Relaxed structures: Fm-3m Au(111) on I41/a BaWO4(112)

17 cells of Au(111) on 2 of BaWO4(112), with [2-31] along [11-1]; the film is strained by −0.9% and −4.5% in the plane and +3.5% along its normal. The learned potential PET-MAD placed the film on the substrate, for up to three pairs of terminations. DFT then relaxed up to 6 Å on each side of the interface, with the rest of the substrate held and the rest of the film rigid, and the same atoms of each slab alone.

The interface (Au85Ba24O96W24), relaxed in r2SCAN+rVV10:
229
Lattice="7.4277 0 0 0 15.8648 0 0 0 46.08" pbc="T T F"
O 0.768 6.299 7.053
O 0.768 14.231 7.053
O 4.788 6.53 7.848
O 4.788 14.463 7.848
O 2.677 0.56 8.074
O 2.677 8.492 8.074
O 5.346 1.484 8.39
O 5.346 9.417 8.39
W 4.262 0.067 8.677
Ba 4.354 4.049 8.724
W 0.541 5.858 8.7
W 4.262 7.999 8.677
Ba 4.354 11.982 8.724
W 0.541 13.79 8.7
Ba 0.523 1.808 8.793
O 6.94 4.368 8.759
Ba 0.523 9.74 8.793
O 6.94 12.301 8.759
O 2.139 5.38 9.375
O 2.139 13.312 9.375
O 7.337 7.299 9.591
O 7.337 15.231 9.591
O 2.757 2.469 10.331
O 2.757 10.401 10.331
O 4.187 7.617 10.433
O 4.187 15.549 10.433
O 6.998 2.504 11.195
O 6.998 10.436 11.195
O 4.807 4.383 11.366
O 4.807 12.315 11.366
O 0.027 5.342 11.868
O 0.027 13.274 11.868
Ba 2.673 5.97 12.027
Ba 2.673 13.902 12.027
W 2.684 2.002 12.051
W 6.388 3.934 12.067
Ba 6.376 7.89 12.065
W 2.684 9.934 12.051
W 6.388 11.867 12.067
Ba 6.376 15.823 12.065
O 1.617 0.581 12.199
O 1.617 8.513 12.199
O 4.275 1.574 12.736
O 4.275 9.506 12.736
O 2.043 3.406 12.947
O 2.043 11.338 12.947
O 4.874 6.358 13.684
O 4.874 14.291 13.684
O 6.298 3.557 13.804
O 6.298 11.489 13.804
O 1.701 6.51 14.541
O 1.701 14.442 14.541
O 6.897 0.409 14.752
O 6.897 8.341 14.752
O 2.138 1.423 15.233
O 2.138 9.355 15.233
W 1.074 0 15.421
Ba 4.788 1.983 15.421
Ba 1.074 3.966 15.421
W 4.788 5.949 15.421
W 1.074 7.932 15.421
Ba 4.788 9.916 15.421
Ba 1.074 11.899 15.421
W 4.788 13.882 15.421
O 3.724 4.526 15.609
O 3.724 12.459 15.609
O 6.393 5.54 16.09
O 6.393 13.473 16.09
O 4.161 7.372 16.301
O 4.161 15.305 16.301
O 6.992 2.392 17.037
O 6.992 10.325 17.037
O 0.989 7.523 17.158
O 0.989 15.456 17.158
O 3.819 2.543 17.894
O 3.819 10.476 17.894
O 1.587 4.375 18.105
O 1.587 12.308 18.105
O 4.256 5.389 18.586
O 4.256 13.322 18.586
Ba 3.192 0 18.774
W 6.906 1.983 18.774
W 3.192 3.966 18.774
Ba 6.906 5.949 18.774
Ba 3.192 7.932 18.774
W 6.906 9.916 18.774
W 3.192 11.899 18.774
Ba 6.906 13.882 18.774
O 5.842 0.56 18.962
O 5.842 8.493 18.962
O 1.083 1.574 19.443
O 1.083 9.506 19.443
O 6.279 3.406 19.654
O 6.279 11.338 19.654
O 1.682 6.358 20.391
O 1.682 14.291 20.391
O 3.106 3.557 20.511
O 3.106 11.489 20.511
O 5.937 6.51 21.248
O 5.937 14.442 21.248
O 3.688 0.344 21.479
O 3.688 8.278 21.483
O 6.342 1.406 21.938
O 6.342 9.338 21.943
Ba 1.596 1.983 22.076
Ba 5.301 3.966 22.125
W 1.598 5.984 22.138
Ba 1.594 9.917 22.084
Ba 5.302 11.899 22.126
W 1.6 13.915 22.137
W 5.3 7.908 22.154
W 5.299 15.841 22.152
O 0.532 4.571 22.353
O 0.536 12.502 22.355
O 3.186 5.557 22.836
O 3.189 13.491 22.835
O 0.96 7.405 23.005
O 0.961 15.337 23.004
O 3.816 2.318 23.67
O 3.813 10.259 23.679
O 5.252 7.477 23.889
O 5.253 15.41 23.887
O 0.628 2.563 24.463
O 0.63 10.495 24.486
O 5.855 4.503 24.778
O 5.862 12.443 24.774
W 0.049 4.012 25.347
O 1.081 5.483 25.294
O 1.089 13.42 25.292
W 3.732 1.932 25.416
W 3.724 9.869 25.423
W 0.052 11.954 25.356
Ba 0.047 0.133 25.487
Ba 3.668 5.899 25.532
Ba 0.037 8.059 25.492
Ba 3.678 13.835 25.529
O 2.667 0.502 25.665
O 2.661 8.435 25.664
O 5.337 1.543 26.047
O 5.329 9.484 26.057
O 3.101 3.369 26.244
O 3.088 11.305 26.252
O 7.326 3.51 27.012
O 7.307 11.482 27.032
Au 6.336 0.455 29.034
Au 4.592 5.164 29.034
Au 7.208 6.099 29.032
Au 2.405 6.995 28.958
Au 5.028 7.932 28.953
Au 3.302 12.614 29.044
Au 5.888 13.566 29.024
Au 1.093 14.479 28.987
Au 3.71 15.4 28.96
Au 1.537 1.384 29.075
Au 4.136 2.326 29.076
Au 1.991 4.214 29.11
Au 0.229 8.851 29.094
Au 2.851 9.778 29.057
Au 5.447 10.723 29.119
Au 6.747 3.265 29.211
Au 0.696 11.673 29.2
Au 4.711 0.799 31.542
Au 3.414 8.265 31.541
Au 6.023 9.201 31.548
Au 1.654 12.947 31.547
Au 7.336 1.727 31.56
Au 2.527 2.67 31.561
Au 5.148 3.615 31.556
Au 0.351 4.557 31.562
Au 2.974 5.484 31.561
Au 5.593 6.416 31.557
Au 0.797 7.335 31.573
Au 1.222 10.13 31.568
Au 3.836 11.074 31.559
Au 6.447 12.021 31.556
Au 4.273 13.881 31.56
Au 6.901 14.803 31.558
Au 2.1 15.73 31.562
Au 0.47 0.209 34.005
Au 3.092 1.143 34.005
Au 5.713 2.076 34.005
Au 0.907 3.009 34.005
Au 3.529 3.942 34.005
Au 6.15 4.876 34.005
Au 1.344 5.809 34.005
Au 3.966 6.742 34.005
Au 6.587 7.675 34.005
Au 1.781 8.608 34.005
Au 4.403 9.542 34.005
Au 7.024 10.475 34.005
Au 2.218 11.408 34.005
Au 4.84 12.341 34.005
Au 0.033 13.275 34.005
Au 2.655 14.208 34.005
Au 5.276 15.141 34.005
Au 6.293 0.518 36.469
Au 1.487 1.451 36.469
Au 4.109 2.385 36.469
Au 6.73 3.318 36.469
Au 1.924 4.251 36.469
Au 4.545 5.184 36.469
Au 7.167 6.117 36.469
Au 2.361 7.051 36.469
Au 4.982 7.984 36.469
Au 0.176 8.917 36.469
Au 2.798 9.85 36.469
Au 5.419 10.784 36.469
Au 0.613 11.717 36.469
Au 3.235 12.65 36.469
Au 5.856 13.583 36.469
Au 1.05 14.516 36.469
Au 3.672 15.45 36.469
Au 4.689 0.836 38.999
Au 7.311 1.769 38.999
Au 2.505 2.702 38.999
Au 5.126 3.636 38.999
Au 0.32 4.569 38.999
Au 2.942 5.502 38.999
Au 5.563 6.435 38.999
Au 0.757 7.368 38.999
Au 3.378 8.302 38.999
Au 6 9.235 38.999
Au 1.194 10.168 38.999
Au 3.815 11.101 38.999
Au 6.437 12.034 38.999
Au 1.631 12.968 38.999
Au 4.252 13.901 38.999
Au 6.874 14.834 38.999
Au 2.068 15.767 38.999

The strained slab of Fm-3m Au(111) alone (Au85), relaxed in r2SCAN+rVV10:
85
Lattice="7.4277 0 0 0 15.8648 0 0 0 23.04" pbc="T T F"
Au 6.348 0.464 6.571
Au 1.542 1.397 6.57
Au 4.164 2.331 6.57
Au 6.785 3.264 6.571
Au 1.979 4.197 6.571
Au 4.601 5.13 6.571
Au 7.222 6.064 6.571
Au 2.416 6.997 6.571
Au 5.038 7.93 6.571
Au 0.231 8.863 6.571
Au 2.853 9.797 6.571
Au 5.475 10.73 6.571
Au 0.668 11.663 6.571
Au 3.29 12.596 6.571
Au 5.911 13.53 6.571
Au 1.105 14.463 6.571
Au 3.727 15.396 6.57
Au 4.73 0.809 9.075
Au 7.352 1.742 9.075
Au 2.545 2.676 9.075
Au 5.167 3.609 9.075
Au 0.36 4.542 9.075
Au 2.982 5.475 9.075
Au 5.604 6.409 9.075
Au 0.797 7.342 9.075
Au 3.419 8.275 9.075
Au 6.04 9.208 9.075
Au 1.234 10.141 9.075
Au 3.856 11.075 9.075
Au 6.477 12.008 9.075
Au 1.671 12.941 9.075
Au 4.293 13.874 9.075
Au 6.915 14.807 9.075
Au 2.108 15.741 9.075
Au 0.493 0.208 11.523
Au 3.114 1.142 11.523
Au 5.736 2.075 11.523
Au 0.93 3.008 11.523
Au 3.551 3.941 11.523
Au 6.173 4.875 11.523
Au 1.367 5.808 11.523
Au 3.988 6.741 11.523
Au 6.61 7.674 11.523
Au 1.804 8.607 11.523
Au 4.425 9.541 11.523
Au 7.047 10.474 11.523
Au 2.24 11.407 11.523
Au 4.862 12.34 11.523
Au 0.056 13.274 11.523
Au 2.677 14.207 11.523
Au 5.299 15.14 11.523
Au 6.316 0.517 13.987
Au 1.51 1.45 13.987
Au 4.131 2.383 13.987
Au 6.753 3.317 13.987
Au 1.947 4.25 13.987
Au 4.568 5.183 13.987
Au 7.19 6.116 13.987
Au 2.383 7.05 13.987
Au 5.005 7.983 13.987
Au 0.199 8.916 13.987
Au 2.82 9.849 13.987
Au 5.442 10.782 13.987
Au 0.636 11.716 13.987
Au 3.257 12.649 13.987
Au 5.879 13.582 13.987
Au 1.073 14.515 13.987
Au 3.694 15.449 13.987
Au 4.712 0.835 16.517
Au 7.333 1.768 16.517
Au 2.527 2.701 16.517
Au 5.149 3.634 16.517
Au 0.343 4.568 16.517
Au 2.964 5.501 16.517
Au 5.586 6.434 16.517
Au 0.779 7.367 16.517
Au 3.401 8.3 16.517
Au 6.022 9.234 16.517
Au 1.216 10.167 16.517
Au 3.838 11.1 16.517
Au 6.459 12.033 16.517
Au 1.653 12.967 16.517
Au 4.275 13.9 16.517
Au 6.896 14.833 16.517
Au 2.09 15.766 16.517
